Relaxed surfaces of BaCu4AsS2 (P4/mmm)

Miller indices refer to the conventional cell with roughly a = 3.9 Å, c = 9.5 Å. A slab's termination, or an adsorbate's site, needn't be the most stable one. Unless it was free, the lattice is the bulk crystal's, which may come from another functional.

A (102) slab (3 As, 3 Ba, 12 Cu and 6 S atoms), relaxed in r2SCAN with the first 8 atoms held:
24
Lattice="3.8604 0 0 0 12.207 0 0 0 23.7108" pbc="T T F"
Cu 1.93 0.038 10.89
Cu 0 3.623 11.326
S 1.93 9.929 11.491
As 0 1.22 11.855
Ba 0 7.324 11.855
S 1.93 4.718 12.22
Cu 0 11.024 12.385
Cu 1.93 2.402 12.821
S 1.93 12.108 8.474
As 0 3.501 8.775
Cu 0 5.964 8.827
Ba 0 9.793 8.922
Cu 0 1.006 9.019
S 1.93 7.134 9.051
Cu 1.93 4.798 9.809
Cu 1.93 2.369 9.89
Cu 1.93 0.071 13.821
Cu 1.93 9.849 13.902
Cu 0 1.435 14.692
S 1.93 7.513 14.66
Ba 0 4.854 14.789
Cu 0 8.683 14.884
As 0 11.147 14.936
S 1.93 2.539 15.237

A (102) slab (3 As, 3 Ba, 12 Cu and 6 S atoms), relaxed in r2SCAN with the first 15 atoms held:
24
Lattice="3.8604 0 0 0 12.207 0 0 0 23.7108" pbc="T T F"
S 1.93 12.108 7.224
As 0 3.501 7.525
Cu 0 5.964 7.577
Ba 0 9.793 7.672
Cu 0 1.006 7.769
S 1.93 7.134 7.801
Cu 1.93 2.369 8.64
Cu 1.93 4.798 8.559
Cu 1.93 0.038 9.64
Cu 0 3.623 10.076
S 1.93 9.929 10.241
As 0 1.22 10.605
Ba 0 7.324 10.605
S 1.93 4.718 10.97
Cu 0 11.024 11.135
Cu 1.93 2.498 11.689
Cu 1.93 0.126 12.489
Cu 1.93 9.902 12.674
S 1.93 7.547 13.41
Cu 0 1.476 13.473
Ba 0 4.898 13.562
Cu 0 8.72 13.621
As 0 11.199 13.666
S 1.93 2.585 14.051

A (102) slab with H added as an adsorbate (6 As, 6 Ba, 24 Cu, 1 H and 12 S atoms), relaxed in r2SCAN with the first 30 atoms held:
49
Lattice="7.7207 0 0 0 12.207 0 0 0 23.7108" pbc="T T F"
S 1.93 12.108 7.224
S 5.791 12.108 7.224
As 0 3.501 7.525
As 3.86 3.501 7.525
Cu 0 5.964 7.577
Cu 3.86 5.964 7.577
Ba 0 9.793 7.672
Ba 3.86 9.793 7.672
Cu 0 1.006 7.769
Cu 3.86 1.006 7.769
S 1.93 7.134 7.801
S 5.791 7.134 7.801
Cu 1.93 2.369 8.64
Cu 5.791 2.369 8.64
Cu 1.93 4.798 8.559
Cu 5.791 4.798 8.559
Cu 1.93 0.038 9.64
Cu 5.791 0.038 9.64
Cu 0 3.623 10.076
Cu 3.86 3.623 10.076
S 1.93 9.929 10.241
S 5.791 9.929 10.241
As 0 1.22 10.605
As 3.86 1.22 10.605
Ba 0 7.324 10.605
Ba 3.86 7.324 10.605
S 1.93 4.718 10.97
S 5.791 4.718 10.97
Cu 0 11.024 11.135
Cu 3.86 11.024 11.135
Cu 1.945 2.406 11.65
Cu 5.774 2.48 11.657
Cu 5.785 0.044 12.479
Cu 5.836 9.785 12.577
Cu 1.977 10.106 12.673
Cu 7.647 1.561 13.223
Cu 3.995 1.527 13.367
S 1.978 7.494 13.448
S 5.829 7.533 13.378
Ba 0.032 4.911 13.541
Ba 3.876 4.902 13.546
Cu 1.969 0.222 13.629
Cu 0.097 8.685 13.557
Cu 3.856 8.718 13.612
As 3.984 11.143 13.739
As 7.66 11.182 13.705
S 1.954 2.499 14.014
S 5.826 2.644 14.101
H 7.217 10.953 15.144

A (102) slab with H added as an adsorbate (6 As, 6 Ba, 24 Cu, 1 H and 12 S atoms), relaxed in r2SCAN with the first 30 atoms held:
49
Lattice="7.7207 0 0 0 12.207 0 0 0 23.7108" pbc="T T F"
S 1.93 12.108 7.224
S 5.791 12.108 7.224
As 0 3.501 7.525
As 3.86 3.501 7.525
Cu 0 5.964 7.577
Cu 3.86 5.964 7.577
Ba 0 9.793 7.672
Ba 3.86 9.793 7.672
Cu 0 1.006 7.769
Cu 3.86 1.006 7.769
S 1.93 7.134 7.801
S 5.791 7.134 7.801
Cu 1.93 2.369 8.64
Cu 5.791 2.369 8.64
Cu 1.93 4.798 8.559
Cu 5.791 4.798 8.559
Cu 1.93 0.038 9.64
Cu 5.791 0.038 9.64
Cu 0 3.623 10.076
Cu 3.86 3.623 10.076
S 1.93 9.929 10.241
S 5.791 9.929 10.241
As 0 1.22 10.605
As 3.86 1.22 10.605
Ba 0 7.324 10.605
Ba 3.86 7.324 10.605
S 1.93 4.718 10.97
S 5.791 4.718 10.97
Cu 0 11.024 11.135
Cu 3.86 11.024 11.135
Cu 1.962 2.488 11.685
Cu 5.758 2.488 11.685
Cu 2.011 0.128 12.562
Cu 5.71 0.128 12.562
Cu 1.909 9.889 12.606
Cu 5.812 9.889 12.606
Cu 0 1.603 13.216
S 1.923 7.581 13.396
S 5.798 7.581 13.396
Cu 3.86 1.477 13.626
Ba 0 4.917 13.554
Ba 3.86 4.893 13.562
Cu 3.86 8.74 13.621
As 0 11.234 13.655
As 3.86 11.183 13.7
Cu 0 8.737 13.755
S 1.923 2.595 14.07
S 5.798 2.595 14.07
H 0 10.156 14.887

A (102) slab with CH3 added as an adsorbate (6 As, 6 Ba, 1 C, 24 Cu, 3 H and 12 S atoms), relaxed in r2SCAN with the first 30 atoms held:
52
Lattice="7.7207 0 0 0 12.207 0 0 0 23.7108" pbc="T T F"
S 1.93 12.108 7.224
S 5.791 12.108 7.224
As 0 3.501 7.525
As 3.86 3.501 7.525
Cu 0 5.964 7.577
Cu 3.86 5.964 7.577
Ba 0 9.793 7.672
Ba 3.86 9.793 7.672
Cu 0 1.006 7.769
Cu 3.86 1.006 7.769
S 1.93 7.134 7.801
S 5.791 7.134 7.801
Cu 1.93 2.369 8.64
Cu 5.791 2.369 8.64
Cu 1.93 4.798 8.559
Cu 5.791 4.798 8.559
Cu 1.93 0.038 9.64
Cu 5.791 0.038 9.64
Cu 0 3.623 10.076
Cu 3.86 3.623 10.076
S 1.93 9.929 10.241
S 5.791 9.929 10.241
As 0 1.22 10.605
As 3.86 1.22 10.605
Ba 0 7.324 10.605
Ba 3.86 7.324 10.605
S 1.93 4.718 10.97
S 5.791 4.718 10.97
Cu 0 11.024 11.135
Cu 3.86 11.024 11.135
Cu 5.778 2.406 11.645
Cu 1.945 2.472 11.653
Cu 1.926 0.033 12.515
Cu 1.881 9.788 12.597
Cu 5.748 10.088 12.661
Cu 0.072 1.551 13.215
Cu 3.73 1.522 13.349
S 1.891 7.527 13.398
Cu 5.764 0.215 13.526
Ba 3.842 4.889 13.54
Ba 7.691 4.9 13.535
S 5.743 7.47 13.468
Cu 7.618 8.675 13.547
Cu 3.868 8.704 13.612
As 3.754 11.131 13.744
As 0.06 11.16 13.739
S 5.768 2.489 14.016
S 1.894 2.622 14.106
C 0.474 11.022 15.687
H 1.234 10.262 15.846
H 0.832 11.997 16.01
H 7.269 10.762 16.196

A (102) slab with CH3 added as an adsorbate (6 As, 6 Ba, 1 C, 24 Cu, 3 H and 12 S atoms), relaxed in r2SCAN with the first 30 atoms held:
52
Lattice="7.7207 0 0 0 12.207 0 0 0 23.7108" pbc="T T F"
S 1.93 12.108 7.224
S 5.791 12.108 7.224
As 0 3.501 7.525
As 3.86 3.501 7.525
Cu 0 5.964 7.577
Cu 3.86 5.964 7.577
Ba 0 9.793 7.672
Ba 3.86 9.793 7.672
Cu 0 1.006 7.769
Cu 3.86 1.006 7.769
S 1.93 7.134 7.801
S 5.791 7.134 7.801
Cu 1.93 2.369 8.64
Cu 5.791 2.369 8.64
Cu 1.93 4.798 8.559
Cu 5.791 4.798 8.559
Cu 1.93 0.038 9.64
Cu 5.791 0.038 9.64
Cu 0 3.623 10.076
Cu 3.86 3.623 10.076
S 1.93 9.929 10.241
S 5.791 9.929 10.241
As 0 1.22 10.605
As 3.86 1.22 10.605
Ba 0 7.324 10.605
Ba 3.86 7.324 10.605
S 1.93 4.718 10.97
S 5.791 4.718 10.97
Cu 0 11.024 11.135
Cu 3.86 11.024 11.135
Cu 1.945 2.503 11.688
Cu 5.776 2.504 11.688
Cu 1.961 0.107 12.486
Cu 5.76 0.108 12.484
Cu 1.846 9.86 12.66
Cu 5.875 9.861 12.658
S 1.907 7.59 13.295
S 5.814 7.591 13.297
Cu 0.001 1.507 13.353
Cu 3.861 1.476 13.513
Ba 0 4.925 13.583
Ba 3.86 4.93 13.567
Cu 3.861 8.729 13.56
As 3.862 11.196 13.641
As 0 11.229 13.657
S 1.93 2.602 14.045
S 5.792 2.602 14.045
Cu 0 8.863 14.176
C 0.008 9.038 16.135
H 0.022 8.008 16.506
H 6.833 9.543 16.492
H 0.895 9.564 16.486

A (102) slab (6 As, 6 Ba, 24 Cu and 12 S atoms), relaxed in r2SCAN with the first 30 atoms held:
48
Lattice="7.7207 0 0 0 12.207 0 0 0 23.7108" pbc="T T F"
S 1.93 12.108 7.224
S 5.791 12.108 7.224
As 0 3.501 7.525
As 3.86 3.501 7.525
Cu 0 5.964 7.577
Cu 3.86 5.964 7.577
Ba 0 9.793 7.672
Ba 3.86 9.793 7.672
Cu 0 1.006 7.769
Cu 3.86 1.006 7.769
S 1.93 7.134 7.801
S 5.791 7.134 7.801
Cu 1.93 2.369 8.64
Cu 5.791 2.369 8.64
Cu 1.93 4.798 8.559
Cu 5.791 4.798 8.559
Cu 1.93 0.038 9.64
Cu 5.791 0.038 9.64
Cu 0 3.623 10.076
Cu 3.86 3.623 10.076
S 1.93 9.929 10.241
S 5.791 9.929 10.241
As 0 1.22 10.605
As 3.86 1.22 10.605
Ba 0 7.324 10.605
Ba 3.86 7.324 10.605
S 1.93 4.718 10.97
S 5.791 4.718 10.97
Cu 0 11.024 11.135
Cu 3.86 11.024 11.135
Cu 1.93 2.494 11.69
Cu 5.791 2.496 11.677
Cu 1.93 0.121 12.489
Cu 5.79 0.13 12.5
Cu 1.929 9.899 12.666
Cu 5.791 9.906 12.673
S 1.931 7.545 13.411
S 5.791 7.553 13.418
Cu 0.002 1.469 13.477
Cu 3.856 1.469 13.477
Ba 3.862 4.895 13.563
Ba 7.718 4.895 13.563
Cu 0.002 8.724 13.629
Cu 3.859 8.725 13.627
As 0.001 11.197 13.674
As 3.858 11.197 13.675
S 5.79 2.582 14.044
S 1.929 2.587 14.055

A (102) slab (6 As, 6 Ba, 24 Cu and 12 S atoms), relaxed in HSE06+D4 with the first 30 atoms held:
48
Lattice="7.7207 0 0 0 12.207 0 0 0 23.7108" pbc="T T F"
S 1.93 12.108 7.224
S 5.791 12.108 7.224
As 0 3.501 7.525
As 3.86 3.501 7.525
Cu 0 5.964 7.577
Cu 3.86 5.964 7.577
Ba 0 9.793 7.672
Ba 3.86 9.793 7.672
Cu 0 1.006 7.769
Cu 3.86 1.006 7.769
S 1.93 7.134 7.801
S 5.791 7.134 7.801
Cu 1.93 2.369 8.64
Cu 5.791 2.369 8.64
Cu 1.93 4.798 8.559
Cu 5.791 4.798 8.559
Cu 1.93 0.038 9.64
Cu 5.791 0.038 9.64
Cu 0 3.623 10.076
Cu 3.86 3.623 10.076
S 1.93 9.929 10.241
S 5.791 9.929 10.241
As 0 1.22 10.605
As 3.86 1.22 10.605
Ba 0 7.324 10.605
Ba 3.86 7.324 10.605
S 1.93 4.718 10.97
S 5.791 4.718 10.97
Cu 0 11.024 11.135
Cu 3.86 11.024 11.135
Cu 1.93 2.501 11.64
Cu 5.791 2.501 11.64
Cu 1.93 0.131 12.469
Cu 5.791 0.131 12.469
Cu 1.93 9.886 12.648
Cu 5.791 9.886 12.648
S 1.93 7.517 13.311
S 5.791 7.517 13.311
Cu 0 1.455 13.517
Cu 3.86 1.455 13.517
Ba 0 4.869 13.496
Ba 3.86 4.869 13.496
Cu 0 8.702 13.636
Cu 3.86 8.702 13.636
As 0 11.196 13.654
As 3.86 11.196 13.654
S 1.93 2.593 13.997
S 5.791 2.593 13.997

A (102) slab with H added as an adsorbate (6 As, 6 Ba, 24 Cu, 1 H and 12 S atoms), relaxed in HSE06+D4 with the first 30 atoms held:
49
Lattice="7.7207 0 0 0 12.207 0 0 0 23.7108" pbc="T T F"
S 1.93 12.108 7.224
S 5.791 12.108 7.224
As 0 3.501 7.525
As 3.86 3.501 7.525
Cu 0 5.964 7.577
Cu 3.86 5.964 7.577
Ba 0 9.793 7.672
Ba 3.86 9.793 7.672
Cu 0 1.006 7.769
Cu 3.86 1.006 7.769
S 1.93 7.134 7.801
S 5.791 7.134 7.801
Cu 1.93 2.369 8.64
Cu 5.791 2.369 8.64
Cu 1.93 4.798 8.559
Cu 5.791 4.798 8.559
Cu 1.93 0.038 9.64
Cu 5.791 0.038 9.64
Cu 0 3.623 10.076
Cu 3.86 3.623 10.076
S 1.93 9.929 10.241
S 5.791 9.929 10.241
As 0 1.22 10.605
As 3.86 1.22 10.605
Ba 0 7.324 10.605
Ba 3.86 7.324 10.605
S 1.93 4.718 10.97
S 5.791 4.718 10.97
Cu 0 11.024 11.135
Cu 3.86 11.024 11.135
Cu 1.952 2.4 11.625
Cu 5.772 2.496 11.627
Cu 5.789 0.074 12.417
Cu 5.828 9.79 12.569
Cu 1.982 10.042 12.666
Cu 7.662 1.551 13.239
S 1.979 7.48 13.324
S 5.83 7.491 13.302
Cu 4.015 1.489 13.502
Ba 0.042 4.885 13.478
Ba 3.876 4.865 13.483
Cu 1.974 0.193 13.581
Cu 0.08 8.662 13.579
Cu 3.873 8.694 13.632
As 4.01 11.152 13.694
As 7.65 11.179 13.672
S 1.961 2.506 13.983
S 5.843 2.669 14.051
H 7.172 10.99 15.098
